Relaxed structures: P4/mmm BaNb4O6(001) on C2/m Ni3Sn4(001)

4 cells of BaNb4O6(001) on 3 of Ni3Sn4(001), with [010] along [1-30]; the film is strained by +2.6% and +2.5% in the plane and −1.8% along its normal. The learned potential PET-MAD placed the film on the substrate, for up to three pairs of terminations. DFT then relaxed up to 6 Å on each side of the interface, with the rest of the substrate held and the rest of the film rigid, and the same atoms of each slab alone.

The interface (8 Ba, 32 Nb, 27 Ni, 48 O and 36 Sn atoms), relaxed in r2SCAN+rVV10:
151
Lattice="-6.0609 -6.0676 0 6.0609 -6.0676 0 0 0 43.2" pbc="T T F"
Sn -2.021 -9.985 6.817
Sn 2.02 -9.985 6.817
Sn 0 -3.917 6.817
Ni 0 -11.572 6.905
Ni -2.02 -5.504 6.905
Ni 2.02 -5.504 6.905
Sn -4.042 -7.096 7.277
Sn -0.002 -7.096 7.277
Sn 4.039 -7.096 7.277
Ni -0.001 -9.399 8.326
Ni -2.022 -3.331 8.326
Ni 2.019 -3.331 8.326
Sn 0 -11.771 9.352
Sn -2.02 -5.703 9.352
Sn 2.021 -5.703 9.352
Sn -2.021 -8.942 9.875
Sn 2.019 -8.942 9.875
Sn -0.001 -2.874 9.875
Ni -4.04 -7.268 10.042
Ni 0 -7.268 10.042
Ni 4.041 -7.268 10.042
Ni -2.02 -6.859 11.675
Ni 2.02 -6.859 11.675
Ni 0 -0.791 11.675
Sn -4.041 -5.152 11.79
Sn 0 -5.152 11.79
Sn 4.041 -5.152 11.79
Sn 0 -8.427 12.422
Sn -2.02 -2.36 12.422
Sn 2.02 -2.36 12.422
Ni 0 -10.773 13.363
Ni -2.02 -4.705 13.363
Ni 2.02 -4.705 13.363
Sn -2.02 -7.05 14.305
Sn 2.02 -7.05 14.305
Sn 0 -0.982 14.305
Sn -4.041 -4.257 14.936
Sn 0 -4.258 14.936
Sn 4.041 -4.257 14.936
Ni 0 -8.619 15.052
Ni -2.02 -2.551 15.052
Ni 2.02 -2.551 15.052
Ni -2.021 -8.23 16.7
Ni 2.013 -8.221 16.719
Ni 0.007 -2.154 16.719
Sn -4.017 -6.53 16.809
Sn -0.024 -6.53 16.809
Sn 4.041 -6.502 16.769
Sn -2.021 -3.722 17.351
Sn 0.002 -9.741 17.516
Sn 2.018 -3.673 17.516
Ni -6.017 -6.069 18.313
Ni 1.977 -6.069 18.313
Ni -2.021 -6.071 18.383
Sn 2.046 -8.356 19.431
Sn -2.021 -8.337 19.401
Sn -0.025 -2.289 19.43
Sn 4.041 -5.627 19.641
Sn -4.095 -5.475 19.848
Sn 0.053 -5.478 19.848
Ni -2.02 -3.996 19.81
Ni -0.07 -9.885 20.174
Ni 2.09 -3.82 20.176
O -0.462 -9.77 22.216
O -3.581 -6.661 22.225
O -0.471 -6.658 22.224
O 2.471 -3.7 22.216
Nb 1.052 -8.216 22.27
O 2.522 -6.699 22.325
Nb 4.032 -5.221 22.341
Nb -2.028 -5.097 22.279
O -3.527 -3.631 22.34
O -0.526 -3.633 22.34
Nb 0.953 -2.147 22.271
O -0.514 -0.631 22.325
Nb -0.497 -9.709 24.291
O -2.027 -8.203 24.291
Nb -3.538 -6.675 24.267
Nb -0.515 -6.678 24.267
Nb 2.504 -3.647 24.292
Nb 2.522 -6.685 24.35
O -5.054 -5.167 24.353
O 1.001 -5.167 24.353
Nb -3.543 -3.651 24.356
Nb -0.512 -3.646 24.356
O -2.027 -2.133 24.405
Nb -0.513 -0.62 24.35
Nb 0.988 -8.196 26.318
Nb -2.027 -5.188 26.321
Nb 4.034 -5.158 26.311
Nb 1.018 -2.128 26.319
O -0.523 -9.705 26.399
O -3.533 -6.692 26.399
O -0.519 -6.69 26.399
O 2.531 -3.636 26.399
O 2.508 -6.674 26.455
O -3.55 -3.659 26.457
O -0.503 -3.661 26.458
O -0.5 -0.605 26.455
Ba -2.027 -8.201 28.364
O 1.001 -8.202 28.365
Ba -5.058 -5.168 28.364
O -2.03 -5.169 28.365
Ba 1.003 -5.167 28.364
O 4.031 -5.169 28.365
Ba -2.027 -2.134 28.364
O 1.001 -2.135 28.365
O -0.512 -9.72 30.301
O -3.543 -6.686 30.301
O -0.512 -6.683 30.299
O 2.518 -6.686 30.301
O -0.512 -3.652 30.301
O -3.542 -3.649 30.299
O 2.518 -3.649 30.299
O -0.512 -0.616 30.299
Nb 1.001 -8.202 30.413
Nb -2.029 -5.168 30.413
Nb 4.032 -5.168 30.413
Nb 1.002 -2.135 30.413
Nb -0.505 -9.706 32.382
O -2.031 -8.203 32.413
Nb -3.536 -6.672 32.382
Nb -0.513 -6.688 32.382
Nb 2.525 -6.672 32.382
O -5.062 -5.17 32.413
O 0.999 -5.17 32.413
Nb -3.544 -3.654 32.382
Nb 2.517 -3.654 32.382
Nb -0.505 -3.638 32.382
O -2.032 -2.136 32.413
Nb -0.513 -0.62 32.382
Nb 1.003 -8.2 34.386
Nb -2.028 -5.166 34.386
Nb 4.033 -5.166 34.386
Nb 1.003 -2.132 34.386
O -0.516 -9.72 34.497
O -3.546 -6.686 34.497
O -0.509 -6.68 34.498
O 2.515 -6.686 34.497
O -0.516 -3.653 34.497
O -3.54 -3.646 34.498
O 2.521 -3.646 34.498
O -0.509 -0.612 34.498
Ba -2.025 -8.197 36.232
Ba -5.055 -5.163 36.232
Ba 1.006 -5.163 36.232
Ba -2.025 -2.129 36.232
O 0.986 -8.212 36.385
O -2.044 -5.178 36.385
O 4.017 -5.178 36.385
O 0.987 -2.145 36.385

The strained slab of P4/mmm BaNb4O6(001) alone (8 Ba, 32 Nb and 48 O atoms), relaxed in r2SCAN+rVV10:
88
Lattice="-6.0609 -6.0676 0 6.0609 -6.0676 0 0 0 28" pbc="T T F"
O -0.518 -9.712 6.943
O -3.549 -6.678 6.943
O -0.517 -6.678 6.944
O 2.512 -6.678 6.943
O -3.548 -3.644 6.944
O -0.518 -3.644 6.943
O 2.513 -3.644 6.944
O -0.517 -0.611 6.944
Nb 0.998 -8.194 7.054
Nb -2.032 -5.16 7.054
Nb 4.029 -5.16 7.054
Nb 0.998 -2.127 7.054
Nb -0.521 -9.716 8.975
O -2.032 -8.194 9.027
Nb -3.551 -6.682 8.975
Nb -0.521 -6.673 8.975
Nb 2.51 -6.682 8.975
O -5.062 -5.16 9.027
O 0.999 -5.16 9.027
Nb -3.552 -3.639 8.975
Nb -0.521 -3.648 8.975
Nb 2.509 -3.639 8.975
O -2.032 -2.127 9.027
Nb -0.521 -0.606 8.975
Nb 0.998 -8.195 11
Nb -2.032 -5.161 11
Nb 4.029 -5.161 11
Nb 0.998 -2.127 11
O -0.518 -9.711 11.095
O -3.548 -6.677 11.095
O -0.517 -6.679 11.095
O 2.513 -6.677 11.095
O -3.548 -3.645 11.095
O -0.518 -3.643 11.095
O 2.513 -3.645 11.095
O -0.517 -0.611 11.095
Ba -2.032 -8.194 13.027
O 0.996 -8.196 13.028
Ba -5.062 -5.161 13.027
O -2.034 -5.162 13.028
Ba 0.999 -5.161 13.027
O 4.027 -5.162 13.028
Ba -2.032 -2.127 13.027
O 0.996 -2.128 13.028
O -0.517 -9.713 14.964
O -3.547 -6.679 14.964
O -0.517 -6.676 14.962
O 2.513 -6.679 14.964
O -3.547 -3.643 14.962
O -0.517 -3.645 14.964
O 2.514 -3.643 14.962
O -0.517 -0.609 14.962
Nb 0.997 -8.195 15.075
Nb -2.034 -5.162 15.075
Nb 4.027 -5.162 15.075
Nb 0.997 -2.128 15.075
Nb -0.51 -9.699 17.045
Nb -3.54 -6.665 17.045
Nb -0.518 -6.681 17.045
Nb 2.52 -6.665 17.045
Nb -3.549 -3.647 17.045
Nb -0.51 -3.632 17.045
Nb 2.512 -3.647 17.045
Nb -0.518 -0.614 17.045
O -2.036 -8.197 17.076
O -5.067 -5.163 17.076
O 0.994 -5.163 17.076
O -2.036 -2.129 17.076
Nb 0.998 -8.193 19.049
Nb -2.033 -5.159 19.049
Nb 4.028 -5.159 19.049
Nb 0.998 -2.126 19.049
O -0.52 -9.714 19.16
O -3.551 -6.68 19.16
O -0.514 -6.673 19.161
O 2.51 -6.68 19.16
O -3.544 -3.639 19.161
O -0.52 -3.646 19.16
O 2.516 -3.639 19.161
O -0.514 -0.606 19.161
Ba -2.029 -8.19 20.895
Ba -5.06 -5.156 20.895
Ba 1.001 -5.156 20.895
Ba -2.029 -2.122 20.895
O 0.982 -8.206 21.047
O -2.049 -5.172 21.047
O 4.012 -5.172 21.047
O 0.982 -2.138 21.047

The interface (8 Ba, 32 Nb, 27 Ni, 48 O and 36 Sn atoms), relaxed in r2SCAN+rVV10:
151
Lattice="-6.0609 -6.0676 0 6.0609 -6.0676 0 0 0 44.8" pbc="T T F"
Ni 0 -11.572 7.341
Sn -2.021 -9.985 7.254
Sn 2.02 -9.985 7.254
Ni -2.02 -5.504 7.341
Ni 2.02 -5.504 7.341
Sn 0 -3.917 7.254
Sn -4.042 -7.096 7.713
Sn -0.002 -7.096 7.713
Sn 4.039 -7.096 7.713
Ni -0.001 -9.399 8.762
Ni -2.022 -3.331 8.762
Ni 2.019 -3.331 8.762
Sn 0 -11.771 9.788
Sn -2.02 -5.703 9.788
Sn 2.021 -5.703 9.788
Sn -2.021 -8.942 10.311
Sn 2.019 -8.942 10.311
Sn -0.001 -2.874 10.311
Ni -4.04 -7.268 10.478
Ni 0 -7.268 10.478
Ni 4.041 -7.268 10.478
Ni -2.02 -6.859 12.111
Ni 2.02 -6.859 12.111
Ni 0 -0.791 12.111
Sn -4.041 -5.152 12.227
Sn 0 -5.152 12.227
Sn 4.041 -5.152 12.227
Sn 0 -8.427 12.859
Sn -2.02 -2.36 12.859
Sn 2.02 -2.36 12.859
Ni 0 -10.773 13.8
Ni -2.02 -4.705 13.8
Ni 2.02 -4.705 13.8
Sn -2.02 -7.05 14.741
Sn 2.02 -7.05 14.741
Sn 0 -0.982 14.741
Sn -4.041 -4.257 15.373
Sn 0 -4.258 15.373
Sn 4.041 -4.257 15.373
Ni 0 -8.619 15.488
Ni -2.02 -2.551 15.488
Ni 2.02 -2.551 15.488
Ni -2.023 -8.2 17.141
Ni 2.024 -8.2 17.142
Ni -0.002 -2.136 17.148
Sn -4.025 -6.518 17.287
Sn -0.001 -6.518 17.29
Sn 4.026 -6.518 17.287
Sn 0.001 -9.793 17.765
Sn -2.012 -3.713 17.847
Sn 2.009 -3.714 17.834
Ni -2.025 -6.084 18.839
Ni 2.022 -6.085 18.834
Ni 0.001 -0.019 18.755
Sn -2.011 -8.439 19.851
Sn 2.011 -8.433 19.856
Sn -0.002 -2.307 19.893
Ni 0.005 -10.008 20.188
Sn -4.083 -5.553 20.341
Sn -0.001 -5.574 20.326
Sn 4.081 -5.53 20.331
Ni -2.003 -3.924 20.312
Ni 1.997 -3.928 20.289
Ba 0.099 -9.945 23.36
Ba -2.867 -6.99 23.389
Ba 3.116 -7.024 23.401
Ba 0.114 -3.795 23.448
O 0.102 -7.038 23.451
O -2.882 -3.808 23.457
O 3.114 -3.79 23.461
O 0.082 -0.92 23.461
O -1.409 -8.452 25.348
O 1.624 -8.455 25.345
O -4.434 -5.411 25.319
O -1.406 -5.421 25.323
O 1.621 -5.419 25.321
O 4.645 -5.406 25.323
O 1.621 -2.365 25.349
Nb 0.11 -6.937 25.371
Nb -2.924 -3.901 25.375
Nb 3.14 -3.896 25.371
O -1.411 -2.371 25.353
Nb 0.108 -0.846 25.371
O 0.108 -9.964 27.426
Nb -1.407 -8.447 27.441
Nb 1.624 -8.443 27.441
O -2.923 -6.927 27.423
O 3.138 -6.927 27.422
Nb -4.44 -5.411 27.441
Nb -1.407 -5.411 27.437
Nb 1.622 -5.412 27.437
Nb 4.655 -5.41 27.441
O 0.108 -3.896 27.419
Nb -1.41 -2.38 27.441
Nb 1.627 -2.376 27.441
Nb 0.108 -6.927 29.419
Nb -2.923 -3.893 29.419
Nb 3.138 -3.893 29.419
Nb 0.108 -0.859 29.419
O -1.405 -8.445 29.53
O 1.622 -8.444 29.531
O -4.436 -5.411 29.53
O -1.408 -5.41 29.531
O 1.625 -5.411 29.53
O 4.653 -5.41 29.531
O -1.405 -2.377 29.53
O 1.622 -2.376 29.531
Ba 0.109 -9.96 31.466
Ba -2.921 -6.926 31.466
O 0.107 -6.928 31.467
Ba 3.14 -6.926 31.466
O -2.923 -3.894 31.467
Ba 0.11 -3.893 31.466
O 3.138 -3.894 31.467
O 0.107 -0.86 31.467
O -1.403 -8.448 33.381
O 1.624 -8.445 33.38
O -4.434 -5.414 33.381
O -1.407 -5.411 33.38
O 1.627 -5.414 33.381
O 4.654 -5.411 33.38
O -1.403 -2.381 33.381
O 1.624 -2.377 33.38
Nb 0.11 -6.928 33.489
Nb -2.92 -3.895 33.489
Nb 3.141 -3.895 33.489
Nb 0.11 -0.861 33.489
O 0.11 -9.965 35.43
O -2.921 -6.931 35.43
O 3.14 -6.931 35.43
O 0.109 -3.898 35.43
Nb 1.633 -8.453 35.508
Nb -1.408 -8.445 35.51
Nb -4.438 -5.411 35.51
Nb -1.398 -5.419 35.508
Nb 1.623 -5.411 35.51
Nb 4.663 -5.419 35.508
Nb -1.408 -2.377 35.51
Nb 1.633 -2.385 35.508
Nb 0.116 -6.921 37.411
Nb -2.914 -3.887 37.411
Nb 3.147 -3.887 37.411
Nb 0.116 -0.854 37.411
O -1.408 -8.449 37.543
O 1.628 -8.445 37.542
O -4.438 -5.415 37.543
O -1.402 -5.412 37.542
O 1.623 -5.415 37.543
O 4.658 -5.412 37.542
O -1.408 -2.381 37.543
O 1.628 -2.378 37.542

The strained slab of P4/mmm BaNb4O6(001) alone (8 Ba, 32 Nb and 48 O atoms), relaxed in r2SCAN+rVV10:
88
Lattice="-6.0609 -6.0676 0 6.0609 -6.0676 0 0 0 28" pbc="T T F"
O 0.109 -6.907 6.926
O -2.921 -3.872 6.926
O 3.14 -3.873 6.926
O 0.11 -0.84 6.926
Ba 0.109 -9.94 7.12
Ba -2.922 -6.907 7.119
Ba 3.139 -6.907 7.119
Ba 0.108 -3.872 7.12
O -1.406 -8.424 8.842
O 1.624 -8.424 8.841
O -4.436 -5.39 8.842
O -1.406 -5.39 8.841
O 1.625 -5.39 8.842
O 4.655 -5.39 8.841
O -1.406 -2.356 8.842
O 1.625 -2.356 8.841
Nb 0.109 -6.906 8.917
Nb -2.921 -3.872 8.918
Nb 3.14 -3.872 8.918
Nb 0.11 -0.839 8.918
O 0.109 -9.94 10.929
O -2.921 -6.906 10.929
O 3.14 -6.906 10.929
O 0.11 -3.873 10.929
Nb -1.406 -8.423 10.954
Nb 1.626 -8.423 10.954
Nb -4.436 -5.389 10.954
Nb -1.405 -5.389 10.954
Nb 1.624 -5.389 10.954
Nb 4.656 -5.389 10.954
Nb -1.406 -2.356 10.954
Nb 1.625 -2.355 10.954
Nb 0.11 -6.906 12.925
Nb -2.921 -3.872 12.925
Nb 3.14 -3.872 12.925
Nb 0.11 -0.838 12.925
O -1.404 -8.424 13.036
O 1.624 -8.423 13.037
O -4.434 -5.39 13.036
O -1.406 -5.389 13.037
O 1.627 -5.39 13.036
O 4.654 -5.389 13.037
O -1.404 -2.357 13.036
O 1.624 -2.355 13.037
Ba 0.111 -9.94 14.972
Ba -2.919 -6.906 14.972
O 0.109 -6.907 14.973
Ba 3.142 -6.906 14.972
O -2.922 -3.873 14.973
Ba 0.111 -3.872 14.972
O 3.139 -3.873 14.973
O 0.109 -0.839 14.973
O -1.401 -8.427 16.887
O 1.625 -8.424 16.886
O -4.432 -5.394 16.887
O -1.405 -5.39 16.886
O 1.629 -5.394 16.887
O 4.656 -5.39 16.886
O -1.401 -2.36 16.887
O 1.625 -2.356 16.886
Nb 0.112 -6.908 16.995
Nb -2.918 -3.874 16.995
Nb 3.142 -3.874 16.995
Nb 0.112 -0.84 16.995
O 0.111 -9.944 18.936
O -2.919 -6.911 18.936
O 3.142 -6.911 18.936
O 0.111 -3.877 18.936
Nb -1.406 -8.424 19.015
Nb 1.634 -8.432 19.014
Nb -4.436 -5.39 19.015
Nb -1.396 -5.398 19.014
Nb 1.624 -5.39 19.015
Nb 4.665 -5.398 19.014
Nb -1.406 -2.356 19.015
Nb 1.634 -2.364 19.014
Nb 0.118 -6.9 20.917
Nb -2.913 -3.866 20.917
Nb 3.148 -3.866 20.917
Nb 0.118 -0.833 20.917
O -1.406 -8.428 21.049
O 1.63 -8.425 21.048
O -4.436 -5.394 21.049
O -1.401 -5.391 21.048
O 1.624 -5.394 21.049
O 4.66 -5.391 21.048
O -1.406 -2.361 21.049
O 1.63 -2.357 21.048
